Relaxed structures from a DFT study of As substituting for Si at the coincidence interface of C54 TiSi2(001) with two sheets of graphene

They can include metastable forms and reference structures, such as a clean host or a free molecule. Learned potentials proposed many of the starting structures, and made any amorphous part.

A periodic cell (AsC48Si41Ti21), relaxed in r2SCAN+rVV10 with the first 33 atoms held:
111
Lattice="7.103 4.1253 0 -7.1453 4.1253 0 0.7723 -0.3913 22.6461" pbc="T T T"
C 6.3 3.184 16.144
C 0.373 1.12 16.191
C 2.747 1.121 16.25
C -0.817 1.809 16.179
C 1.558 1.809 16.234
C 3.932 1.809 16.219
C -0.826 3.184 16.191
C 1.55 3.184 16.238
C 3.924 3.184 16.204
C -2.015 3.872 16.206
C 0.36 3.873 16.208
C 2.735 3.872 16.236
C 5.109 3.873 16.162
C 7.485 3.872 16.178
C -2.023 5.246 16.186
C 0.351 5.247 16.192
C 5.1 5.247 16.18
C -0.837 5.934 16.155
C 1.536 5.935 16.239
C 3.912 5.934 16.238
C 1.527 7.309 16.238
C -3.199 3.184 16.254
C -4.39 3.873 16.267
C 2.726 5.246 16.253
Ti 2.7 6.632 19.547
Si 2.602 1.173 19.602
Ti 0.351 2.51 19.553
Ti 5.094 2.506 19.554
Si -1.908 3.836 19.601
Si 2.838 3.839 19.601
Si 7.571 3.85 19.591
Si 0.211 5.307 19.597
Si 4.976 5.291 19.595
Ti 0.769 0.829 1.181
Si -1.575 2.209 1.182
Si 3.174 2.212 1.181
Si -4.033 3.574 1.176
Si 0.716 3.576 1.184
Si 5.47 3.571 1.187
Ti -1.627 4.955 1.181
Ti 3.122 4.957 1.183
Si 0.776 6.341 1.183
Si -0.451 1.5 3.301
Ti -2.805 2.888 3.289
Ti 1.945 2.899 3.3
Si -5.152 4.283 3.3
Si -0.407 4.288 3.307
Si 4.345 4.285 3.298
Si -2.855 5.613 3.299
Si 1.894 5.627 3.303
Ti -0.452 7.012 3.314
Si 1.915 1.507 5.406
Ti -0.446 2.887 5.417
Ti 4.326 2.889 5.403
Si -2.757 4.276 5.411
Si 1.947 4.31 5.444
Si 6.676 4.285 5.436
Si 4.264 5.61 5.433
Ti 1.921 7.02 5.429
Si -0.455 5.618 5.47
Si -3.891 2.341 7.509
Si 0.752 2.256 7.528
Si 3.067 3.428 7.482
Si -6.336 3.705 7.498
Si -1.704 6.247 7.513
Si -1.637 3.491 7.586
Ti 5.468 4.905 7.607
Ti -3.995 4.966 7.551
Ti 0.763 4.992 7.67
Si 3.125 4.951 9.311
Si -0.366 6.962 9.343
Si 0.676 3.444 9.632
Ti 0.789 0.946 9.684
Si 3.204 2.299 9.737
Ti -1.701 4.869 9.699
Si -1.473 2.234 9.779
As -4.097 3.984 9.95
Ti 5.04 3.998 10.763
C -2.02 6.598 12.72
C 3.931 3.165 12.84
C -0.821 4.534 12.79
C 6.308 4.539 12.791
C -2.017 5.215 12.785
C 0.369 5.228 12.839
C -0.827 7.287 12.752
C 0.396 1.104 12.904
C 0.379 2.476 12.935
C -0.814 3.164 12.9
C 3.924 4.541 12.911
C 5.112 5.232 12.87
C 0.367 6.599 12.856
C -1.999 2.484 12.959
C 2.747 2.473 12.976
C 1.563 3.164 12.975
C -5.569 4.539 13.034
C -3.19 4.539 13.008
C 1.553 4.542 12.953
C 2.732 5.232 13.013
C 1.539 7.285 13.031
C -3.183 3.167 13.075
C -4.383 5.23 13.058
C 2.729 6.601 13.094
Si 1.552 1.837 21.709
Si -0.859 3.168 21.708
Si 3.886 3.169 21.71
Ti -3.228 4.565 21.659
Ti 1.521 4.567 21.66
Ti 6.271 4.563 21.669
Si -0.844 5.962 21.709
Si 3.906 5.957 21.702
Si 1.488 7.298 21.701

A slab (C48Si42Ti21), relaxed in r2SCAN+rVV10 with the first 33 atoms held:
111
Lattice="7.103 4.1253 0 -7.1453 4.1253 0 0 0 32.85" pbc="T T F"
C 0.373 1.12 9.804
C -0.817 1.809 9.791
C 1.558 1.809 9.846
C -0.826 3.184 9.804
C 3.924 3.184 9.816
C -2.015 3.872 9.819
C 0.36 3.873 9.82
C 2.735 3.872 9.849
C 5.11 3.873 9.774
C -2.023 5.245 9.799
C 0.351 5.247 9.805
C 5.1 5.247 9.793
C -3.213 5.934 9.832
C -0.837 5.934 9.768
C -0.846 7.309 9.757
C 0.34 7.997 9.791
C -3.199 3.184 9.867
C 1.55 3.184 9.85
C -4.389 3.873 9.88
C -4.398 5.246 9.863
C 2.726 5.246 9.866
C 1.536 5.935 9.852
C 3.913 5.934 9.851
C 1.527 7.309 9.851
Ti 0.351 2.51 13.165
Si -1.908 3.836 13.214
Si 2.838 3.839 13.213
Si -4.543 5.298 13.215
Si 0.211 5.307 13.21
Si 4.976 5.292 13.207
Ti -2.052 6.631 13.166
Ti 2.7 6.632 13.16
Si 0.426 7.975 13.204
C 0.309 1.16 6.486
C -2.074 2.534 6.491
C 0.301 2.534 6.49
C 2.675 2.534 6.502
C -3.264 3.222 6.505
C -0.889 3.222 6.485
C 1.486 3.222 6.5
C 3.86 3.222 6.49
C -5.647 4.596 6.499
C -3.272 4.596 6.501
C -0.897 4.596 6.481
C 1.477 4.596 6.499
C 3.852 4.596 6.493
C 6.227 4.596 6.474
C -4.462 5.285 6.505
C -2.087 5.285 6.484
C 0.288 5.285 6.485
C 2.663 5.285 6.505
C 5.037 5.285 6.483
C -2.095 6.659 6.477
C 0.279 6.659 6.481
C 2.654 6.659 6.509
C -0.91 7.348 6.471
C 1.464 7.348 6.499
Si 1.554 1.843 15.322
Si -0.86 3.171 15.323
Si 3.89 3.172 15.323
Ti -3.226 4.569 15.273
Ti 1.523 4.57 15.278
Ti 6.273 4.567 15.286
Si -0.842 5.965 15.324
Si 3.908 5.963 15.315
Si 1.49 7.299 15.315
Si -0.799 1.822 17.447
Si -3.258 3.185 17.436
Ti -5.602 4.571 17.44
Ti -0.851 4.566 17.448
Ti 3.898 4.569 17.441
Si -3.197 5.95 17.446
Si 1.553 5.955 17.449
Si 1.492 3.189 17.454
Si -0.898 7.308 17.453
Si 0.327 1.118 19.568
Ti -2.03 2.511 19.552
Ti 2.725 2.51 19.57
Si -4.378 3.902 19.551
Si 0.37 3.901 19.586
Si 5.123 3.9 19.561
Si -2.076 5.234 19.569
Si 2.673 5.227 19.561
Ti 0.325 6.624 19.582
Ti 0.343 2.498 21.706
Si -1.99 3.905 21.694
Si 2.762 3.917 21.734
Si -4.438 5.218 21.682
Si 0.295 5.234 21.748
Si 5.027 5.228 21.672
Ti -2.042 6.631 21.683
Ti 2.684 6.629 21.655
Si 0.337 8.023 21.698
Si -3.151 1.992 23.733
Si 1.635 1.875 23.813
Si -5.532 3.257 23.783
Ti 6.256 4.59 23.821
Si -0.86 3.127 23.86
Si 3.932 3.095 23.885
Ti -3.193 4.609 23.867
Ti 1.531 4.578 23.917
Si -0.885 5.993 23.898
Si 3.597 4.746 25.64
Si 0.802 6.3 25.77
Si 1.26 2.994 25.901
Ti -0.966 4.429 25.971
Ti -5.654 4.604 25.965
Si -0.895 1.763 26.126
Si -3.377 3.245 26.078
Ti 5.646 3.286 26.136
Si -3.333 5.635 26.358

A slab (AsC48Si41Ti21), relaxed in r2SCAN+rVV10 with the first 33 atoms held:
111
Lattice="7.103 4.1253 0 -7.1453 4.1253 0 0 0 32.85" pbc="T T F"
C 0.373 1.12 9.804
C -0.817 1.809 9.791
C 1.558 1.809 9.846
C -0.826 3.184 9.804
C 1.55 3.184 9.85
C 3.924 3.184 9.816
C -2.015 3.872 9.819
C 0.36 3.873 9.82
C 2.735 3.872 9.849
C 5.109 3.873 9.774
C -2.023 5.246 9.799
C 0.351 5.247 9.805
C 5.1 5.247 9.793
C -3.213 5.934 9.832
C -0.837 5.934 9.768
C -0.845 7.309 9.757
C 0.34 7.997 9.791
C -3.199 3.184 9.867
C -4.39 3.873 9.879
C -4.398 5.246 9.863
C 2.726 5.246 9.866
C 1.536 5.935 9.852
C 3.912 5.934 9.851
C 1.527 7.309 9.851
Ti 0.351 2.51 13.166
Si -1.908 3.836 13.214
Si 2.838 3.839 13.213
Si -4.543 5.298 13.215
Si 0.211 5.307 13.21
Si 4.976 5.291 13.208
Ti -2.051 6.631 13.166
Ti 2.7 6.632 13.16
Si 0.426 7.975 13.204
C 0.282 1.154 6.486
C -2.101 2.528 6.492
C 0.274 2.528 6.49
C 2.649 2.528 6.503
C -3.29 3.217 6.507
C -0.916 3.217 6.486
C 1.459 3.217 6.5
C 3.834 3.217 6.492
C -5.673 4.591 6.5
C -3.299 4.591 6.503
C -0.924 4.591 6.482
C 1.451 4.591 6.499
C 3.825 4.591 6.495
C 6.2 4.591 6.475
C -4.488 5.279 6.507
C -2.114 5.279 6.486
C 0.261 5.279 6.485
C 2.636 5.279 6.506
C 5.011 5.279 6.485
C -2.122 6.653 6.479
C 0.253 6.653 6.481
C 2.628 6.653 6.51
C -0.937 7.342 6.471
C 1.438 7.342 6.499
Si 1.556 1.845 15.323
Si -0.859 3.173 15.324
Si 3.891 3.173 15.322
Ti -3.224 4.571 15.272
Ti 1.525 4.571 15.278
Ti 6.274 4.57 15.287
Si -0.841 5.967 15.323
Si 3.909 5.966 15.314
Si 1.493 7.302 15.314
Si -0.798 1.826 17.45
Si -3.255 3.186 17.437
Ti -5.599 4.573 17.44
Ti -0.846 4.569 17.446
Ti 3.901 4.572 17.436
Si -3.193 5.953 17.445
Si 1.554 5.958 17.447
Si 1.498 3.19 17.456
Si -0.894 7.311 17.452
Si 0.333 1.124 19.569
Ti -2.028 2.516 19.56
Ti 2.732 2.511 19.572
Si -4.373 3.907 19.551
Si 0.373 3.901 19.586
Si 5.124 3.907 19.553
Si -2.073 5.232 19.564
Si 2.676 5.232 19.553
Ti 0.329 6.628 19.579
Ti 0.353 2.498 21.709
Si -6.756 3.903 21.697
Si -1.995 3.92 21.714
Si 2.76 3.922 21.726
Si -4.421 5.214 21.697
Si 0.291 5.237 21.738
Si 5.04 5.229 21.676
Ti -2.036 6.635 21.662
Ti 2.685 6.631 21.65
Si -3.155 1.986 23.73
Ti -0.818 0.474 23.828
Si 1.662 1.89 23.825
Si -0.854 3.128 23.845
Si 3.924 3.132 23.83
Si -5.518 3.272 23.784
Ti -3.188 4.636 23.946
Ti 1.51 4.599 23.906
Si -0.894 6.001 23.879
Si 3.53 4.713 25.629
Si 0.725 6.337 25.75
Si 1.146 3.002 25.885
Ti -0.976 4.413 25.949
Ti -5.632 4.613 25.977
Si -3.358 3.105 26.068
Ti 5.534 3.237 26.103
Si -0.952 1.711 26.158
As -3.284 5.463 26.655

A slab (AsC48Si41Ti21), relaxed in r2SCAN+rVV10 with the first 33 atoms held:
111
Lattice="7.103 4.1253 0 -7.1453 4.1253 0 0 0 32.85" pbc="T T F"
C 0.373 1.12 9.804
C -0.817 1.809 9.791
C 1.558 1.809 9.846
C -0.826 3.184 9.804
C 1.55 3.184 9.85
C 3.924 3.184 9.816
C -2.015 3.872 9.819
C 0.36 3.873 9.82
C 2.735 3.872 9.849
C 5.109 3.873 9.774
C -2.023 5.246 9.799
C 0.351 5.247 9.805
C 5.1 5.247 9.793
C -3.213 5.934 9.832
C -0.837 5.934 9.768
C -0.845 7.309 9.757
C 0.34 7.997 9.791
C -3.199 3.184 9.867
C -4.39 3.873 9.879
C -4.398 5.246 9.863
C 2.726 5.246 9.866
C 1.536 5.935 9.852
C 3.912 5.934 9.851
C 1.527 7.309 9.851
Ti 0.351 2.51 13.166
Si -1.908 3.836 13.214
Si 2.838 3.839 13.213
Si -4.543 5.298 13.215
Si 0.211 5.307 13.21
Si 4.976 5.291 13.208
Ti -2.051 6.631 13.166
Ti 2.7 6.632 13.16
Si 0.426 7.975 13.204
C 0.306 1.164 6.484
C -2.077 2.538 6.489
C 0.297 2.538 6.487
C 2.672 2.538 6.5
C -3.267 3.227 6.503
C -0.892 3.227 6.483
C 1.483 3.227 6.497
C 3.857 3.227 6.488
C -5.65 4.601 6.497
C -3.275 4.601 6.499
C -0.9 4.601 6.479
C 1.474 4.601 6.496
C 3.849 4.601 6.491
C 6.224 4.601 6.472
C -4.465 5.29 6.503
C -2.09 5.29 6.482
C 0.285 5.29 6.482
C 2.659 5.29 6.503
C 5.034 5.29 6.481
C -2.098 6.664 6.475
C 0.276 6.664 6.479
C 2.651 6.664 6.506
C -0.913 7.352 6.468
C 1.461 7.352 6.497
Si 1.556 1.845 15.323
Si -0.858 3.173 15.323
Si 3.89 3.174 15.323
Ti -3.225 4.571 15.273
Ti 1.525 4.572 15.279
Ti 6.274 4.57 15.285
Si -0.841 5.966 15.324
Si 3.91 5.966 15.315
Si 1.491 7.301 15.316
Si -0.8 1.826 17.447
Si -3.258 3.188 17.436
Ti -5.601 4.573 17.441
Ti -0.85 4.569 17.447
Ti 3.899 4.571 17.439
Si -3.195 5.954 17.448
Si 1.554 5.958 17.448
Si 1.494 3.191 17.455
Si -0.896 7.31 17.452
Si 0.328 1.122 19.567
Ti -2.029 2.517 19.555
Ti 2.725 2.509 19.575
Si -4.376 3.909 19.552
Si 0.37 3.905 19.585
Si 5.123 3.898 19.555
Si -2.078 5.234 19.571
Si 2.677 5.226 19.558
Ti 0.326 6.628 19.582
Ti 2.682 6.632 21.648
Ti 0.335 2.504 21.703
Si -1.988 3.912 21.708
Si 2.753 3.919 21.727
Si -4.432 5.221 21.7
Si 5.03 5.23 21.665
Ti -2.037 6.635 21.686
Si 0.329 8.031 21.692
Si 0.294 5.237 21.752
Si -3.13 1.972 23.685
Si 1.601 1.882 23.799
Si -5.547 3.264 23.758
Ti 6.252 4.591 23.827
Si -0.87 3.125 23.881
Si 3.937 3.082 23.867
Ti -3.199 4.596 23.907
Ti 1.543 4.586 23.931
Si -0.913 5.988 23.906
Si 3.658 4.736 25.566
Si 0.722 6.331 25.734
Si 1.321 3.008 25.924
Ti -5.632 4.616 25.904
Ti -0.983 4.442 25.984
Si -0.733 1.779 26.166
Ti 5.695 3.41 26.21
Si -3.378 5.944 26.307
As -3.359 3.543 26.376

A slab (AsC48Si41Ti21), relaxed in r2SCAN+rVV10 with the first 33 atoms held:
111
Lattice="7.103 4.1253 0 -7.1453 4.1253 0 0 0 32.85" pbc="T T F"
C 0.373 1.12 9.804
C -0.817 1.809 9.791
C 1.558 1.809 9.846
C -0.826 3.184 9.804
C 1.55 3.184 9.85
C 3.924 3.184 9.816
C -2.015 3.872 9.819
C 0.36 3.873 9.82
C 2.735 3.872 9.849
C 5.109 3.873 9.774
C -2.023 5.246 9.799
C 0.351 5.247 9.805
C 5.1 5.247 9.793
C -3.213 5.934 9.832
C -0.837 5.934 9.768
C -0.845 7.309 9.757
C 0.34 7.997 9.791
C -3.199 3.184 9.867
C -4.39 3.873 9.879
C -4.398 5.246 9.863
C 2.726 5.246 9.866
C 1.536 5.935 9.852
C 3.912 5.934 9.851
C 1.527 7.309 9.851
Ti 0.351 2.51 13.166
Si -1.908 3.836 13.214
Si 2.838 3.839 13.213
Si -4.543 5.298 13.215
Si 0.211 5.307 13.21
Si 4.976 5.291 13.208
Ti -2.051 6.631 13.166
Ti 2.7 6.632 13.16
Si 0.426 7.975 13.204
C 0.338 1.143 6.487
C -2.045 2.517 6.491
C 0.33 2.517 6.491
C 2.704 2.517 6.503
C -3.235 3.205 6.506
C -0.86 3.205 6.486
C 1.515 3.205 6.501
C 3.89 3.205 6.492
C -5.618 4.58 6.5
C -3.243 4.58 6.503
C -0.868 4.58 6.482
C 1.507 4.58 6.5
C 3.881 4.58 6.494
C 6.256 4.58 6.474
C -4.433 5.268 6.507
C -2.058 5.268 6.485
C 0.317 5.268 6.486
C 2.692 5.268 6.506
C 5.066 5.268 6.484
C -2.066 6.642 6.478
C 0.309 6.642 6.482
C 2.683 6.642 6.51
C -0.881 7.331 6.471
C 1.494 7.331 6.5
Si 1.554 1.842 15.322
Si -0.86 3.17 15.323
Si 3.891 3.173 15.323
Ti -3.225 4.568 15.274
Ti 1.523 4.57 15.279
Ti 6.274 4.567 15.284
Si -0.841 5.966 15.323
Si 3.909 5.963 15.315
Si 1.49 7.298 15.316
Si -0.796 1.823 17.444
Si -3.255 3.183 17.437
Ti -5.599 4.569 17.439
Ti -0.849 4.567 17.444
Ti 3.899 4.568 17.442
Si -3.2 5.951 17.445
Si 1.494 3.188 17.453
Si 1.554 5.956 17.45
Si -0.898 7.308 17.453
Si 0.326 1.106 19.563
Ti -2.026 2.504 19.553
Ti 2.724 2.508 19.571
Si -4.379 3.894 19.552
Si 0.371 3.905 19.58
Si 5.125 3.901 19.564
Si -2.072 5.245 19.557
Si 2.672 5.225 19.565
Ti 0.324 6.627 19.584
Ti 0.356 2.488 21.682
Si -2.009 3.91 21.669
Si 2.77 3.918 21.744
Si -4.436 5.21 21.677
Si 0.297 5.241 21.746
Si 5.039 5.22 21.687
Ti -2.046 6.632 21.687
Ti 2.695 6.622 21.665
Si 0.331 8.024 21.72
Si -0.871 3.198 23.729
Si 1.648 1.853 23.8
Si -3.136 1.976 23.759
Si -5.522 3.224 23.782
Ti -0.839 0.498 23.897
Si 3.922 3.09 23.9
Ti 1.502 4.548 23.926
Ti -3.195 4.602 23.858
Si -0.923 5.987 23.902
Si 3.554 4.734 25.654
Si 0.71 6.271 25.757
Si 1.302 2.928 25.905
Ti -1.01 4.312 25.92
Ti -5.673 4.555 25.929
Si -3.494 3.238 26.078
Ti 5.583 3.247 26.179
Si -3.375 5.601 26.384
As -0.773 1.64 26.45
